Relaxed crystal structures

Ni16CrSi7O32 (P-43m), relaxed in r2SCAN+U:
{"group": "P-43m", "cell": {"a": 8.079}, "sites": [["Cr", "1a", 0, 0, 0], ["Si", "3c", 0, 0.5, 0.5], ["Si", "4e", 0.2499, 0.2499, 0.2499], ["Ni", "4e", 0.6249, 0.6249, 0.6249], ["Ni", "12i", 0.1261, 0.1261, 0.6224], ["O", "4e", 0.3684, 0.3684, 0.3684], ["O", "12i", 0.869, 0.869, 0.3673], ["O", "4e", 0.8725, 0.8725, 0.8725], ["O", "12i", 0.382, 0.382, 0.8811]]}

Ni16AlSi7O32 (P-43m), relaxed in r2SCAN+U:
{"group": "P-43m", "cell": {"a": 8.068}, "sites": [["Ni", "4e", 0.375, 0.375, 0.375], ["Ni", "12i", 0.1258, 0.1258, 0.3756], ["Al", "1a", 0, 0, 0], ["Si", "3c", 0, 0.5, 0.5], ["Si", "4e", 0.7499, 0.7499, 0.7499], ["O", "4e", 0.1281, 0.1281, 0.1281], ["O", "4e", 0.6314, 0.6314, 0.6314], ["O", "12i", 0.1313, 0.1313, 0.6314], ["O", "12i", 0.3821, 0.3821, 0.119]]}

Ni16CoSi7O32 (P-43m), relaxed in r2SCAN+U:
{"group": "P-43m", "cell": {"a": 8.075}, "sites": [["Co", "1a", 0, 0, 0], ["Si", "3c", 0, 0.5, 0.5], ["Si", "4e", 0.2492, 0.2492, 0.2492], ["Ni", "4e", 0.6247, 0.6247, 0.6247], ["Ni", "12i", 0.1264, 0.1264, 0.6228], ["O", "4e", 0.368, 0.368, 0.368], ["O", "12i", 0.8694, 0.8694, 0.3674], ["O", "4e", 0.87, 0.87, 0.87], ["O", "12i", 0.3822, 0.3822, 0.8809]]}

Ni16MnSi7O32 (P-42m), relaxed in r2SCAN+U:
{"group": "P-42m", "cell": {"a": 8.066, "c": 8.113}, "sites": [["Mn", "1a", 0, 0, 0], ["Si", "1d", 0.5, 0.5, 0], ["Si", "2f", 0.5, 0, 0.5], ["Si", "4n", 0.2498, 0.2498, 0.2493], ["Ni", "4n", 0.6248, 0.6248, 0.6245], ["Ni", "4n", 0.126, 0.126, 0.6209], ["Ni", "8o", 0.6227, 0.1261, 0.1272], ["O", "4n", 0.3685, 0.3685, 0.3678], ["O", "4n", 0.8681, 0.8681, 0.3677], ["O", "8o", 0.3674, 0.869, 0.8703], ["O", "4n", 0.8727, 0.8727, 0.8639], ["O", "4n", 0.3821, 0.3821, 0.8808], ["O", "8o", 0.8808, 0.3827, 0.3821]]}

Ni16VSi7O32 (P-43m), relaxed in r2SCAN+U:
{"group": "P-43m", "cell": {"a": 8.086}, "sites": [["Ni", "4e", 0.3753, 0.3753, 0.3753], ["Ni", "12i", 0.1266, 0.1266, 0.3783], ["V", "1a", 0, 0, 0], ["Si", "3c", 0, 0.5, 0.5], ["Si", "4e", 0.7501, 0.7501, 0.7501], ["O", "4e", 0.1287, 0.1287, 0.1287], ["O", "4e", 0.6316, 0.6316, 0.6316], ["O", "12i", 0.1309, 0.1309, 0.633], ["O", "12i", 0.3823, 0.3823, 0.1192]]}

Ni15CrSi8O32 (C2/m), relaxed in r2SCAN+U:
{"group": "C2/m", "cell": {"a": 11.393, "b": 11.389, "c": 8.112, "beta": 90.43}, "sites": [["Cr", "2a", 0, 0, 0], ["Ni", "2b", 0, 0.5, 0], ["Ni", "4f", 0.25, 0.25, 0.5], ["Ni", "4i", 0.2505, 0, -0.001], ["Ni", "4h", 0, 0.2497, 0.5], ["Ni", "8j", 0.1246, 0.1246, 0.2506], ["Ni", "8j", 0.6252, 0.1249, 0.2507], ["Si", "4i", 0.3755, 0, 0.3746], ["Si", "4i", 0.8739, 0, 0.3815], ["Si", "8j", 0.6254, 0.2491, 0.874], ["O", "4i", 0.2567, 0, 0.2549], ["O", "4i", 0.7566, 0, 0.258], ["O", "8j", 0.5063, 0.2497, 0.7558], ["O", "4i", 0.9945, 0, 0.2746], ["O", "4i", 0.4935, 0, 0.2561], ["O", "8j", 0.2437, 0.2506, 0.757], ["O", "8j", 0.125, 0.1318, 0.9916], ["O", "8j", 0.6251, 0.1313, 0.9941], ["O", "8j", 0.3722, 0.3797, 0.4965], ["O", "8j", 0.3755, 0.1184, 0.4933]]}

Ni15VSi8O32 (R-3m), relaxed in r2SCAN+U:
{"group": "R-3m", "cell": {"a": 11.432, "c": 13.936}, "sites": [["V", "3a", 0, 0, 0], ["Ni", "9e", 0.5, 0, 0], ["Ni", "18h", 0.0834, -0.0834, 0.1665], ["Ni", "18g", 0.2499, 0, 0.5], ["Si", "6c", 0, 0, 0.3751], ["Si", "18h", 0.1655, -0.1655, 0.7085], ["O", "6c", 0, 0, 0.2561], ["O", "18h", 0.1663, -0.1663, 0.5896], ["O", "18h", -0.0895, 0.0895, 0.0822], ["O", "18h", 0.079, -0.079, 0.4146], ["O", "36i", 0.0803, 0.4212, 0.4145]]}

Ni16MoSi7O32 (P-43m), relaxed in r2SCAN+U:
{"group": "P-43m", "cell": {"a": 8.111}, "sites": [["Mo", "1a", 0, 0, 0], ["Si", "3c", 0, 0.5, 0.5], ["Si", "4e", 0.2501, 0.2501, 0.2501], ["Ni", "4e", 0.6245, 0.6245, 0.6245], ["Ni", "12i", 0.1277, 0.1277, 0.6189], ["O", "4e", 0.3682, 0.3682, 0.3682], ["O", "12i", 0.8694, 0.8694, 0.3652], ["O", "4e", 0.8636, 0.8636, 0.8636], ["O", "12i", 0.3831, 0.3831, 0.8805]]}

Ni15VSi8O32 (Cm), relaxed in r2SCAN+U:
{"group": "Cm", "cell": {"a": 11.466, "b": 11.394, "c": 8.078, "beta": 88.67}, "sites": [["Si", "2a", 0, 0, 0], ["V", "2a", 0.8666, 0, 0.3733], ["Ni", "2a", 0.4886, 0, 0.0045], ["Ni", "4b", 0.2409, 0.2482, 0.5051], ["Ni", "2a", 0.2579, 0, 0.006], ["Ni", "2a", 0.7363, 0, 0.9982], ["Ni", "4b", -0.008, 0.2515, 0.5045], ["Ni", "4b", 0.1272, 0.1247, 0.249], ["Ni", "4b", 0.8619, 0.1267, 0.7548], ["Ni", "4b", 0.6146, 0.1257, 0.2528], ["Ni", "4b", 0.3652, 0.1245, 0.756], ["Si", "2a", 0.368, 0, 0.381], ["Si", "2a", 0.6161, 0, 0.6281], ["Si", "2a", 0.1179, 0, 0.633], ["Si", "4b", 0.1107, 0.248, 0.876], ["Si", "4b", 0.8737, 0.2415, 0.13], ["O", "2a", 0.2536, 0, 0.2628], ["O", "2a", 0.7333, 0, 0.745], ["O", "2a", 0.7334, 0, 0.2419], ["O", "2a", 0.2334, 0, 0.7464], ["O", "2a", 0.0058, 0, 0.214], ["O", "2a", -0.0022, 0, 0.7726], ["O", "2a", 0.4852, 0, 0.2581], ["O", "2a", 0.4974, 0, 0.7494], ["O", "4b", 0.4959, 0.2507, 0.758], ["O", "4b", 0.4885, 0.2579, 0.249], ["O", "4b", 0.2324, 0.247, 0.7637], ["O", "4b", 0.7524, 0.244, 0.2442], ["O", "4b", 0.1004, 0.1236, 0.9892], ["O", "4b", 0.88, 0.114, 0.0116], ["O", "4b", 0.6151, 0.1354, 0.996], ["O", "4b", 0.3748, 0.1466, 0.0076], ["O", "4b", 0.3669, 0.3681, 0.5117], ["O", "4b", 0.6126, 0.3842, 0.5115], ["O", "4b", 0.3667, 0.1181, 0.4993], ["O", "4b", 0.6179, 0.1184, 0.5099]]}
